Relaxed point defects in CuGaSi2O6 (C2/c)

Each is one defect in a periodic cell, named by the atoms that it adds and removes. Nearby atoms may have rearranged, and its site needn't be the most stable one. Unless it was free, the lattice is the bulk crystal's, which may come from another functional.

One interstitial O atom (Cu8Ga8O49Si16, charge -1, atomic moments summing to 1 μB), loosely relaxed in r2SCAN:
81
Lattice="-5.9666 0 -8.8631 7.6815 -5.511 -5.0174 -7.6815 -5.511 5.0174" pbc="T T T"
O 2.844 -5.503 -12.145
O -1.882 -5.372 -10.754
Si -2.623 -6.452 -9.812
O 1.83 -5.442 -9.752
O -1.627 -7.655 -9.468
O 0.394 -3.436 -8.819
O -4.985 -8.825 -8.595
O -3.147 -5.782 -8.43
Si 1.377 -4.642 -8.426
Si -4.057 -10.058 -8.162
O -5.239 -4.236 -8.166
Ga -1.209 -8.54 -7.958
Cu -6.875 -6.772 -7.721
O 2.728 -4.069 -7.687
Ga -6.544 -2.975 -7.688
O -2.697 -9.52 -7.404
O 0.655 -5.672 -7.423
Si -3.848 -4.704 -7.444
O -7.978 -4.028 -7.211
O -2.883 -3.458 -7.18
O -8.132 -9.011 -6.831
O -0.604 -7.772 -6.46
O -6.017 -2.154 -6.17
Si 0.396 -6.567 -6.088
O -4.263 -5.414 -6.045
O -6.361 -7.013 -5.913
Cu 2.941 -4.187 -5.854
Si -5.126 -0.877 -5.812
Ga -2.355 -2.568 -5.706
Cu -2.481 -9.529 -5.549
O 1.812 -7.112 -5.503
Si -10.518 -6.318 -5.527
Cu -7.801 -4.209 -5.373
Ga -7.774 -8.105 -5.317
O -3.691 -1.365 -5.163
Si -5.027 -6.489 -5.112
O -0.337 -5.622 -5.001
O -9.093 -6.86 -4.858
O -4.064 -7.722 -4.77
O -11.266 -5.449 -4.386
O 5.154 -5.761 -4.313
O -1.83 -3.522 -4.294
O 3.111 -4.159 -4.012
Si -0.956 -4.765 -3.776
O -2.222 -9.525 -3.697
O -5.521 -5.834 -3.716
Cu 2.13 -7.525 -3.632
O -7.616 -4.282 -3.514
Ga 1.723 -3.004 -3.488
Si 4.491 -4.685 -3.302
Cu -3.426 -1.316 -3.328
Ga -3.589 -8.36 -3.14
Si -0.84 -10.063 -3.004
Cu -8.872 -6.76 -3.01
O 0.363 -4.163 -2.979
O -1.802 -5.707 -2.802
Si -6.202 -4.706 -2.777
O 0.167 -8.845 -2.724
O -5.247 -3.438 -2.603
O 2.249 -2.09 -2.045
O 2.044 -6.982 -1.797
O -3.261 -7.428 -1.662
O -1.258 -10.746 -1.589
O -3.169 -1.532 -1.513
O -6.572 -5.336 -1.322
Ga 0.52 -7.904 -1.219
O -8.679 -6.882 -1.168
Si -2.331 -6.144 -1.24
Cu 0.499 -4.378 -1.149
Ga -4.418 -2.884 -1.09
O -3.065 -4.604 -0.892
O -0.705 -6.615 -0.765
Si -1.925 -0.88 -0.667
Si -7.348 -6.371 -0.343
O -0.837 -1.988 -0.305
O -6.422 -7.616 0.036
O -2.684 -6.295 0.518
O -4.365 -3.388 0.664
Si -3.33 -4.732 0.871
O -7.846 -5.625 1.011
O -4.276 -5.317 2.125

One interstitial Si atom (Cu8Ga8O48Si17, charge +2), loosely relaxed in r2SCAN:
81
Lattice="-5.9666 0 -8.8631 7.6815 -5.511 -5.0174 -7.6815 -5.511 5.0174" pbc="T T T"
O -1.854 -5.244 -10.692
O 1.792 -5.101 -9.943
Si -2.623 -6.31 -9.75
O -1.708 -7.556 -9.368
O -4.99 -8.891 -8.677
O 0.294 -3.34 -8.719
Si 1.285 -4.576 -8.482
O -3.269 -5.591 -8.446
Si -4.007 -10.158 -8.274
O -5.048 -3.671 -8.091
Ga -1.248 -8.469 -7.889
O 2.675 -4.13 -7.722
O 0.585 -5.709 -7.569
O -2.705 -9.598 -7.47
Ga -6.615 -2.781 -7.542
Cu -5.848 -7.808 -7.382
Si -3.805 -4.508 -7.365
O -4.822 -0.14 -7.312
O -7.877 -4.138 -7.089
O -2.675 -3.449 -7.015
O -8.122 -8.871 -6.834
O -0.799 -7.607 -6.379
Si 0.176 -6.359 -6.136
O -4.402 -5.242 -6.048
O -6.272 -1.934 -6.019
Cu 2.93 -4.182 -5.878
O -6.357 -6.973 -5.764
Si -5.219 -0.739 -5.839
Cu -2.426 -9.8 -5.633
Si -10.554 -6.409 -5.615
Ga -2.408 -2.38 -5.605
O 1.581 -6.846 -5.41
Ga -7.804 -8.041 -5.248
Cu -7.749 -4.225 -5.23
O -0.499 -5.274 -5.133
O -3.829 -1.252 -5.124
Si -5.008 -6.352 -5.031
O -3.967 -7.553 -4.795
O -9.213 -6.903 -4.824
O -11.274 -5.276 -4.69
O 5.248 -5.693 -4.224
O -1.845 -3.182 -4.1
O 3.147 -4.13 -4.019
O -2.202 -9.724 -3.777
Si -1.022 -4.511 -3.807
Cu 1.866 -6.643 -3.603
O -5.48 -5.7 -3.635
Ga 1.7 -3.027 -3.57
Ga -3.636 -8.587 -3.363
O -7.618 -4.193 -3.377
Si 4.535 -4.602 -3.262
Cu -3.613 -1.197 -3.267
Si -0.827 -10.259 -3.037
Cu -8.967 -6.764 -2.994
O 0.249 -9.071 -2.916
O -1.991 -5.484 -2.92
O 0.325 -4.159 -2.903
Si -6.201 -4.635 -2.652
O -5.264 -3.356 -2.443
O 2.088 -2.116 -2.054
O -3.285 -7.611 -1.85
O 2.057 -6.869 -1.774
Si -2.214 -6.485 -1.715
O -1.238 -10.805 -1.564
Ga 0.79 -8.177 -1.502
O -3.385 -1.303 -1.421
O -0.715 -7.001 -1.2
O -8.736 -6.746 -1.165
O -6.536 -5.332 -1.222
Cu 0.493 -3.926 -1.041
Ga -4.75 -2.494 -0.961
Si -2.021 -0.851 -0.63
Si -7.34 -6.44 -0.358
O -1.11 -2.145 -0.306
O -2.324 -5.629 -0.217
O -6.448 -7.755 -0.104
Si -0.514 -5.923 0.173
O -4.105 -3.59 0.322
Si -3.222 -4.708 0.966
O -7.827 -5.905 1.096
O -4.06 -5.759 1.841

One interstitial Si atom (Cu8Ga8O48Si17, charge +1, atomic moments summing to 0.8 μB), loosely relaxed in r2SCAN:
81
Lattice="-5.9666 0 -8.8631 7.6815 -5.511 -5.0174 -7.6815 -5.511 5.0174" pbc="T T T"
O -1.896 -5.274 -10.711
O 1.8 -5.16 -9.924
Si -2.649 -6.333 -9.748
O -1.713 -7.576 -9.387
O 0.299 -3.375 -8.732
O -5 -8.899 -8.627
Si 1.287 -4.606 -8.482
O -3.243 -5.624 -8.42
Si -4.013 -10.153 -8.249
O -4.865 -3.526 -8.043
Ga -1.239 -8.488 -7.917
O 2.683 -4.157 -7.732
O 0.583 -5.725 -7.555
Ga -6.538 -2.854 -7.574
O -2.691 -9.607 -7.456
Cu -5.895 -7.544 -7.494
Si -3.743 -4.508 -7.354
O -4.797 -0.158 -7.288
O -7.853 -4.161 -7.12
O -2.503 -3.582 -6.966
O -8.137 -8.89 -6.813
O -0.775 -7.65 -6.394
Si 0.16 -6.375 -6.127
O -4.398 -5.222 -6.044
O -6.308 -1.951 -6.045
Cu 2.926 -4.157 -5.884
Si -5.227 -0.789 -5.843
O -6.354 -6.95 -5.679
Cu -2.4 -9.78 -5.616
Si -10.555 -6.4 -5.605
Ga -2.38 -2.399 -5.631
O 1.566 -6.833 -5.383
Ga -7.784 -8.04 -5.254
Cu -7.71 -4.251 -5.261
O -0.565 -5.313 -5.14
O -3.842 -1.334 -5.136
Si -4.989 -6.334 -5.017
O -3.938 -7.535 -4.804
O -9.217 -6.921 -4.821
O -11.266 -5.287 -4.654
O 5.227 -5.689 -4.234
O -1.812 -3.145 -4.101
O 3.141 -4.112 -4.028
O -2.174 -9.694 -3.764
Si -1.037 -4.508 -3.814
Cu 1.813 -6.654 -3.565
O -5.396 -5.655 -3.604
Ga 1.682 -3.024 -3.565
Ga -3.645 -8.591 -3.377
O -7.595 -4.205 -3.405
Si 4.515 -4.606 -3.262
Cu -3.601 -1.27 -3.277
Si -0.808 -10.257 -3.024
Cu -8.962 -6.766 -2.999
O 0.33 -4.171 -2.953
O 0.304 -9.113 -2.872
O -2.061 -5.433 -2.936
Si -6.181 -4.612 -2.652
O -5.291 -3.304 -2.419
O 2.084 -2.091 -2.074
O -3.374 -7.571 -1.886
O 2.015 -6.894 -1.74
Si -2.288 -6.454 -1.737
O -1.245 -10.807 -1.561
Ga 0.714 -8.172 -1.431
O -3.372 -1.318 -1.423
O -0.796 -7.014 -1.31
O -8.729 -6.725 -1.174
O -6.538 -5.305 -1.222
Cu 0.346 -3.997 -1.004
Ga -4.754 -2.473 -0.923
Si -2.013 -0.86 -0.621
Si -7.332 -6.425 -0.363
O -2.434 -5.638 -0.254
O -1.078 -2.132 -0.3
O -6.43 -7.731 -0.112
Si -0.5 -5.845 0.051
O -4.106 -3.555 0.362
Si -3.218 -4.713 0.949
O -7.831 -5.904 1.091
O -4.062 -5.719 1.872

O in place of one Cu atom (Cu7Ga8O49Si16, charge -2, atomic moments summing to 1 μB), loosely relaxed in r2SCAN:
80
Lattice="-5.9666 0 -8.8631 7.6815 -5.511 -5.0174 -7.6815 -5.511 5.0174" pbc="T T T"
O -2.062 -5.392 -10.838
O 1.706 -5.391 -9.96
Si -2.686 -6.459 -9.787
O -1.601 -7.602 -9.491
O 0.502 -3.379 -8.793
Si 1.444 -4.654 -8.519
O -4.988 -8.915 -8.417
O -3.017 -5.658 -8.402
O -5.057 -4.022 -8.261
Si -3.989 -10.126 -8.213
Ga -1.182 -8.55 -8.035
O 2.873 -4.276 -7.856
Ga -6.532 -3.025 -7.72
O -2.599 -9.637 -7.458
O 0.732 -5.723 -7.518
Si -3.763 -4.599 -7.438
O -4.659 -0.233 -7.257
O -7.881 -4.188 -7.176
O -2.79 -3.382 -7.051
O -8.143 -8.993 -6.683
O -0.718 -7.686 -6.519
Si 0.226 -6.438 -6.159
O -6.049 -2.191 -6.2
O -4.271 -5.308 -6.085
Si -5.152 -0.909 -5.871
O -6.49 -6.681 -5.766
Cu -2.363 -9.531 -5.594
Si -10.504 -6.43 -5.543
Ga -2.402 -2.516 -5.514
Ga -7.656 -7.988 -5.289
O 1.511 -6.964 -5.284
O -0.581 -5.37 -5.251
Cu -7.63 -4.439 -5.336
Si -5.048 -6.353 -5.118
O -3.795 -1.36 -5.045
O -4.146 -7.667 -4.89
O -9.18 -6.986 -4.746
O -11.217 -5.331 -4.589
O 5.271 -5.674 -4.248
O 3.249 -3.996 -4.11
O -1.911 -3.446 -4.06
Si -1.013 -4.758 -3.81
O -2.103 -9.386 -3.735
O -5.297 -5.602 -3.689
O -7.5 -4.222 -3.481
Ga 1.725 -3.077 -3.516
Cu 1.586 -7.214 -3.401
Ga -3.672 -8.416 -3.303
Si 4.514 -4.641 -3.258
Cu -3.662 -1.095 -3.202
O 0.391 -4.286 -3.055
Si -0.796 -10.009 -2.948
Cu -8.96 -6.882 -2.903
O -1.781 -5.854 -2.918
Si -6.11 -4.642 -2.693
O 0.243 -8.877 -2.516
O -5.253 -3.339 -2.336
O 2.146 -2.133 -2.031
O -3.635 -7.211 -1.947
O -1.298 -10.873 -1.664
O 1.921 -7.049 -1.546
Si -2.092 -6.499 -1.384
O -3.416 -1.331 -1.358
O -6.56 -5.385 -1.324
Cu 0.507 -4.59 -1.17
O -8.723 -6.854 -1.046
Ga 0.23 -7.919 -0.882
O -1.773 -8.044 -0.778
O -0.485 -6.171 -0.816
Ga -4.742 -2.52 -0.815
Si -2.015 -0.866 -0.637
Cu -3.716 -8.45 -0.513
O -2.9 -5.389 -0.453
Si -7.343 -6.354 -0.299
O -1.081 -2.134 -0.337
O -6.428 -7.621 0.057
O -4.249 -3.433 0.655
Si -3.287 -4.694 0.935
O -7.771 -5.539 1.032
O -4.025 -5.741 1.939

Si in place of one Cu atom (Cu7Ga8O48Si17, charge +3), loosely relaxed in r2SCAN:
80
Lattice="-5.9666 0 -8.8631 7.6815 -5.511 -5.0174 -7.6815 -5.511 5.0174" pbc="T T T"
O -1.764 -5.136 -10.819
O 1.716 -5.358 -9.873
Si -2.509 -6.235 -9.85
O -1.586 -7.499 -9.55
O 0.423 -3.33 -8.858
O -2.977 -5.541 -8.485
Si 1.317 -4.63 -8.484
O -5.245 -8.828 -8.357
O -5.166 -4.13 -8.18
Si -4.05 -10.094 -8.104
Ga -1.237 -8.376 -8.009
Si -6.554 -8.023 -7.686
O 2.701 -4.167 -7.73
Ga -6.557 -2.987 -7.685
O -2.787 -9.336 -7.46
O 0.506 -5.598 -7.489
Si -3.772 -4.582 -7.453
O -7.95 -4.123 -7.186
O -4.799 -0.108 -7.173
O -7.864 -8.825 -7.018
O -2.873 -3.353 -6.997
O -0.766 -7.655 -6.442
O -6.255 -7.183 -6.276
O -4.207 -5.485 -6.174
O -6.118 -2.152 -6.157
Si 0.195 -6.412 -6.115
Cu 2.912 -4.056 -5.881
Si -5.186 -0.913 -5.789
Cu -2.37 -9.56 -5.644
O 1.623 -6.93 -5.48
Si -10.6 -6.235 -5.514
Ga -2.404 -2.605 -5.418
Cu -7.815 -4.109 -5.35
Ga -7.816 -7.878 -5.189
Si -4.976 -6.484 -5.224
O -3.792 -1.369 -5.068
O -0.512 -5.476 -5.011
O -4.122 -7.729 -4.751
O -9.206 -6.788 -4.752
O -11.35 -5.136 -4.549
O 5.335 -5.612 -4.351
O 3.323 -3.824 -4.065
O -5.796 -5.794 -4.028
O -1.961 -3.568 -3.947
O -2.155 -9.663 -3.794
Cu 1.92 -6.851 -3.637
Si -0.88 -4.714 -3.641
O -7.658 -4.12 -3.505
Ga 1.776 -2.863 -3.505
Si 4.583 -4.581 -3.417
Ga -3.572 -8.588 -3.252
Cu -3.572 -1.182 -3.256
Si -0.775 -10.135 -3.038
O 0.513 -4.121 -3
Cu -9.056 -6.849 -2.862
Si -6.265 -4.713 -2.863
O 0.128 -8.841 -2.664
O -5.183 -3.567 -2.562
O -1.355 -5.796 -2.48
O 2.122 -1.986 -1.965
O -3.034 -7.725 -1.75
O 2.061 -6.783 -1.748
O -1.18 -10.859 -1.649
O -6.634 -5.476 -1.493
O -3.348 -1.368 -1.441
Ga 0.675 -7.878 -1.31
Si -2.174 -6.483 -1.282
Cu 0.672 -4.119 -1.154
Ga -4.738 -2.599 -1.094
O -8.763 -6.933 -1.02
Si -1.957 -0.908 -0.717
Si -7.336 -6.411 -0.386
O -2.941 -5.482 -0.332
O -1.023 -2.144 -0.348
O -0.897 -7.186 -0.233
O -6.372 -7.651 -0.055
O -4.277 -3.353 0.485
Si -3.376 -4.579 0.947
O -7.647 -5.597 0.988
O -4.16 -5.537 1.987

Si in place of one Cu atom (Cu7Ga8O48Si17, charge +2, atomic moments summing to 0.7 μB), loosely relaxed in r2SCAN:
80
Lattice="-5.9666 0 -8.8631 7.6815 -5.511 -5.0174 -7.6815 -5.511 5.0174" pbc="T T T"
O -1.655 -5.086 -10.783
Si -2.45 -6.198 -9.874
O 1.724 -5.341 -9.868
O -1.547 -7.475 -9.555
O 0.449 -3.275 -8.816
O -2.963 -5.53 -8.504
Si 1.311 -4.597 -8.484
O -5.266 -8.847 -8.306
O -5.157 -4.131 -8.168
Si -4.09 -10.072 -8.109
Ga -1.238 -8.393 -8.035
Si -6.553 -8.011 -7.685
O 2.711 -4.185 -7.717
Ga -6.554 -2.99 -7.683
O -2.772 -9.373 -7.487
O 0.487 -5.583 -7.508
Si -3.761 -4.6 -7.448
O -7.95 -4.132 -7.199
O -4.765 -0.142 -7.174
O -7.837 -8.856 -7.073
O -2.87 -3.366 -6.979
O -0.777 -7.655 -6.469
O -6.222 -7.176 -6.289
O -4.175 -5.495 -6.161
O -6.138 -2.139 -6.154
Si 0.189 -6.417 -6.144
Cu 2.92 -4.08 -5.862
Si -5.195 -0.907 -5.788
Cu -2.384 -9.583 -5.66
O 1.627 -6.944 -5.546
Si -10.662 -6.196 -5.491
Cu -7.803 -4.153 -5.359
Ga -2.425 -2.626 -5.391
Si -4.985 -6.519 -5.253
Ga -7.941 -7.842 -5.134
O -3.814 -1.39 -5.054
O -0.499 -5.498 -5.009
O -4.099 -7.743 -4.761
O -9.33 -6.68 -4.62
O -11.458 -5.08 -4.585
O 5.3 -5.658 -4.35
O -5.765 -5.812 -4.029
O 3.311 -3.866 -4.036
O -1.978 -3.609 -3.94
O -2.17 -9.688 -3.805
Cu 1.989 -6.775 -3.726
Si -0.888 -4.746 -3.635
O -7.634 -4.125 -3.513
Ga 1.778 -2.88 -3.49
Si 4.629 -4.564 -3.413
Cu -3.575 -1.161 -3.253
Ga -3.572 -8.588 -3.25
Si -0.774 -10.111 -3.039
O 0.494 -4.126 -2.993
Si -6.254 -4.747 -2.87
Cu -9.143 -6.775 -2.771
O 0.096 -8.793 -2.706
O -5.164 -3.611 -2.562
O -1.377 -5.814 -2.478
O 2.083 -1.96 -1.97
O 2.177 -6.684 -1.873
O -1.187 -10.852 -1.654
O -3.047 -7.741 -1.74
O -6.649 -5.5 -1.498
O -3.332 -1.392 -1.451
Ga 0.792 -7.848 -1.369
Si -2.158 -6.518 -1.254
Cu 0.666 -4.153 -1.145
Ga -4.726 -2.625 -1.11
O -8.775 -6.946 -0.953
Si -1.95 -0.91 -0.719
Si -7.335 -6.418 -0.362
O -1.007 -2.142 -0.351
O -2.965 -5.495 -0.343
O -0.918 -7.178 -0.22
O -6.365 -7.654 -0.038
O -4.273 -3.367 0.475
Si -3.38 -4.599 0.944
O -7.632 -5.585 1.001
O -4.174 -5.528 2.004
